Relaxed structures from a DFT study of a Si dangling bond (backed by two Ge and one O) near the interface of HfO2/SiO2 on Si0.75Ge0.25(001) strained to Si

They can include metastable forms and reference structures, such as a clean host or a free molecule. Learned potentials proposed many of the starting structures, and made any amorphous part.

A reaction's end (Ge22H5Hf33O130Si100, charge +1), relaxed in HSE06:
290
Lattice="10.8885 0 0 0 10.8885 0 1.0626 -0.3853 38.1647" pbc="T T T"
O 2.838 2.752 0.112
Si 4.048 3.847 0.225
O 8.286 8.15 0.166
Si 9.467 9.268 0.201
Si 1.544 1.803 0.314
Si 1.954 7.008 0.312
Si 7.224 6.957 0.386
Si 7.489 1.791 0.49
Si 9.119 3.564 0.496
Si 3.907 9.269 0.775
Si 0.217 8.118 1.505
Si 8.518 0.049 1.634
Ge 2.753 0.18 1.632
Si 5.676 2.772 1.617
Si 3.058 5.476 1.645
Ge 5.67 8.112 1.746
Ge 10.926 2.768 1.789
Ge 8.298 5.38 1.751
Si 4.323 1.401 2.994
Ge 1.553 4.199 3.024
Si 9.802 6.777 2.984
Si 1.503 9.466 2.999
Ge 7.053 9.638 3.022
Si 6.914 4.076 3.15
Si 9.765 1.274 3.186
Si 4.301 6.745 3.161
Si 5.616 0.036 4.412
Ge 2.929 2.739 4.395
Si 8.349 2.7 4.437
Ge 8.412 8.148 4.38
Si 2.913 8.177 4.405
Si 5.659 5.442 4.548
Si 0.195 5.497 4.454
Si 0.262 10.836 4.489
Si 1.59 1.356 5.826
Si 6.981 1.368 5.776
Si 4.255 4.097 5.822
Si 9.73 4.083 5.793
Si 1.556 6.839 5.78
Si 7.039 6.822 5.845
Si 4.285 9.539 5.792
Si 9.751 9.508 5.798
Si 2.965 0.032 7.185
Ge 8.361 -0.002 7.152
Si 0.205 2.723 7.172
Ge 5.613 2.709 7.17
Ge 2.903 5.477 7.186
Si 8.409 5.462 7.184
Ge 11.071 8.139 7.197
Si 5.656 8.184 7.183
Si 9.738 1.364 8.542
Si 4.291 1.359 8.604
Si 1.539 4.093 8.562
Ge 7 4.115 8.559
Si 4.316 6.815 8.564
Si 9.72 6.786 8.614
Si 7.01 9.527 8.572
Ge 1.571 9.56 8.563
Si 5.693 0.019 9.941
Si 11.034 -0.005 9.922
Si 2.946 2.786 9.91
Ge 8.357 2.691 9.963
Si 11.093 5.436 9.959
Si 5.629 5.463 9.957
Ge 2.964 8.169 9.973
Si 8.358 8.174 9.951
Si 1.55 1.389 11.137
Si 9.701 4.107 11.294
Si 1.558 6.796 11.334
Si 6.981 6.824 11.293
Si 4.377 9.556 11.298
Si 6.997 1.333 11.406
Si 4.306 4.106 11.364
Si 9.692 9.535 11.358
Ge 2.959 0.102 12.511
Ge 11.052 2.648 12.55
Si 2.978 5.53 12.706
Ge 8.329 5.47 12.696
Si 11.092 8.171 12.682
Si 8.333 -0.036 12.802
Si 5.656 2.723 12.765
Ge 5.683 8.183 12.757
Ge 1.561 4.067 13.88
Si 1.644 9.585 13.869
Si 4.284 1.324 14.08
Si 9.762 1.306 14.066
Si 9.738 6.844 14.078
Si 6.978 4.096 14.157
Si 4.235 6.904 14.189
Ge 7.033 9.514 14.355
Si 2.635 2.495 15.23
Si 10.91 5.202 15.225
Si 0.543 0.164 15.292
Si 8.7 2.957 15.315
Si 3.255 8.762 15.348
Si 5.05 10.408 15.397
Si 5.838 5.749 15.45
Si 8.251 7.824 15.632
O 1.562 1.366 15.714
O 9.805 4.092 15.768
O 7.062 6.741 15.87
H 0.784 5.805 16.335
O 8.162 2.189 16.647
O 3.048 3.296 16.572
O 11.191 10.234 16.692
H 5.288 -0.05 16.803
O 2.473 8.643 16.812
O 5.119 5.396 16.864
O 8.898 8.064 17.119
Si 1.276 9.356 17.672
O 6.466 3.535 18.038
Si 2.581 3.376 18.119
Si 7.853 2.709 18.15
O 1.062 3.977 18.227
O 10.039 5.907 18.154
Si 5.31 4.638 18.272
Si 9.79 7.492 18.361
O 11.22 8.245 18.364
O 9.217 3.471 18.623
O 2.663 1.898 18.733
O 3.821 4.21 18.777
Si 10.495 4.484 18.802
O 1.962 10.262 18.819
O 7.457 1.492 19.107
O 5.943 5.558 19.442
Si 2.054 0.75 19.672
O 9.015 7.737 19.787
O 11.437 1.253 20.035
O 6.656 10.069 20.12
Si 7.521 0.539 20.398
O 10.705 4.715 20.372
O 9.114 0.249 20.596
O 2.916 0.573 21.017
Si 6.37 5.181 20.96
Si 10.378 1.021 21.205
O 7.809 4.527 21.242
Si 9.188 7.979 21.384
Hf 5.987 8.791 21.446
O 5.263 4.157 21.589
O 6.361 6.653 21.657
O 7.058 1.205 21.784
O 3.235 5.758 21.825
O 10.346 8.941 21.768
O 10.021 2.404 22.047
Hf 9.697 4.455 21.984
O 4.145 8.225 22.043
O 9.305 6.567 22.228
O 7.838 8.55 22.192
O 2.837 3.146 22.324
Si 3.873 4.367 22.349
O 1.548 7.706 22.303
O 11.035 0.274 22.485
Si 3.006 7.186 22.527
O 5.407 10.252 22.726
Hf 3.121 1.035 22.927
O 11.263 4.802 23.303
Hf 0.69 9.233 23.282
O 2.585 9.958 23.437
Hf 7.562 6.629 23.48
Hf 6.566 0.845 23.672
O 4.878 1.933 23.723
O 1.572 1.819 23.876
O 3.828 4.595 24.004
O 6.456 5.003 23.984
Hf 10.424 1.542 24.098
O 8.84 4.86 24.1
O 8.393 1.982 24.154
O 3.335 7.205 24.2
O 5.867 7.601 24.204
Hf 1.829 3.829 24.328
Hf 4.434 9.187 24.274
O 11.449 7.826 24.812
Hf 10.412 6.03 24.88
O 8.713 7.434 24.937
O 10.628 10.611 24.885
O 6.207 10.152 25.043
Hf 5.027 5.913 25.145
O 3.698 0.332 25.221
Hf 7.486 3.603 25.169
O 10.99 3.062 25.411
O 1.361 5.481 25.609
O 6.56 1.674 25.678
Hf 4.523 2.189 25.853
O 2.698 3.006 26.047
O 5.571 4.005 26.093
Hf 2.142 7.314 26.159
O 3.694 8.772 26.174
O 6.683 6.266 26.488
O 3.741 6.024 26.666
O 8.598 9.759 26.672
O 9.772 5.992 26.759
Hf 6.818 -0.249 26.9
Hf 8.289 7.574 26.933
Hf 10.517 10.426 26.934
O 1.444 0.771 27.015
O 1.268 9.118 27.022
O 7.97 3.749 27.068
Hf 3.01 10.469 27.054
O 9.916 1.452 27.194
Hf 0.924 2.709 27.306
O 4.674 0.904 27.502
O 6.49 8.822 27.713
Hf 6.496 4.916 28.052
O 1.922 6.892 28.217
O 9.964 7.925 28.175
O 7.245 1.133 28.333
O 10.372 3.908 28.357
Hf 8.857 2.494 28.524
O 2.226 3.782 28.477
O 4.892 3.683 28.634
Hf 3.366 5.466 28.642
O 8.016 6.163 28.704
Hf 9.949 5.855 28.893
O 5.203 6.4 29.006
O 2.768 9.696 29.017
O 10.61 10.321 29.019
Hf 0.823 8.506 29.119
Hf 5.578 1.873 29.345
O 0.906 1.865 29.514
Hf 5.762 8.337 29.541
O 7.281 3.453 29.564
O 5.383 10.478 29.798
O 3.715 1.501 30.059
O 11.057 6.936 30.271
O 9.249 1.858 30.422
Hf 2.342 2.965 30.353
O 2.878 5.108 30.532
O 7.39 8.239 30.507
Hf 10.876 0.482 30.723
Hf 3.586 10.358 30.665
O 9.53 4.635 30.919
O 0.911 9.359 31.028
O 4.422 8.488 31.073
O 5.85 2.465 31.402
Hf 7.919 3.22 31.54
O 1.923 0.86 31.753
O 1.06 3.684 31.824
Si 10.579 4.491 32.124
Si 7.724 8.404 32.073
O 3.511 3.39 32.213
O 7.059 4.894 32.244
O 9.181 7.851 32.346
Hf 11.171 7.861 32.276
O 9.878 0.081 32.433
O 2.401 7.218 32.428
O 7.459 9.939 32.493
Hf 2.515 5.192 32.597
Si 4.82 2.586 32.66
O 7.819 1.7 32.807
O 11.238 5.809 32.77
O 3.172 9.837 32.841
O 6.526 7.567 32.875
Si 8.413 0.237 33.078
Si 2.719 0.472 33.131
O 4.229 1.117 33.05
O 4.728 5.962 33.111
Hf 4.067 7.971 33.119
O 9.775 3.581 33.242
Si 6.376 5.933 33.229
O 5.418 3.295 34.007
O 11.195 8.687 34.097
H 5.667 9.573 34.432
O 1.904 0.781 34.457
O 2.432 5.188 34.574
O 8.261 0.05 34.708
O 7.178 5.842 34.654
Si 9.976 3.424 34.887
H 5.161 9.324 34.931
O 3.403 7.612 34.99
O 11.502 2.886 35.248
O 8.801 2.483 35.445
O 9.258 7.448 35.422
O 3.479 2.516 35.512
Si 5.104 2.771 35.523
O 9.614 4.891 35.451
Si 10.76 8.111 35.519
Si 1.943 1.953 35.573
Si 8.475 6.047 35.605
Si 2.435 6.441 35.578
Si 7.805 1.226 35.707
O 6.191 1.549 35.67
O 11.821 6.958 35.916
O 5.436 3.753 36.793
O 10.807 9.184 36.781
O 1.839 1.255 37.042
O 2.877 5.879 37.055
O 7.846 5.983 37.112
O 8.097 0.754 37.223
H 10.704 3.618 37.356
O 4.005 7.919 38.112
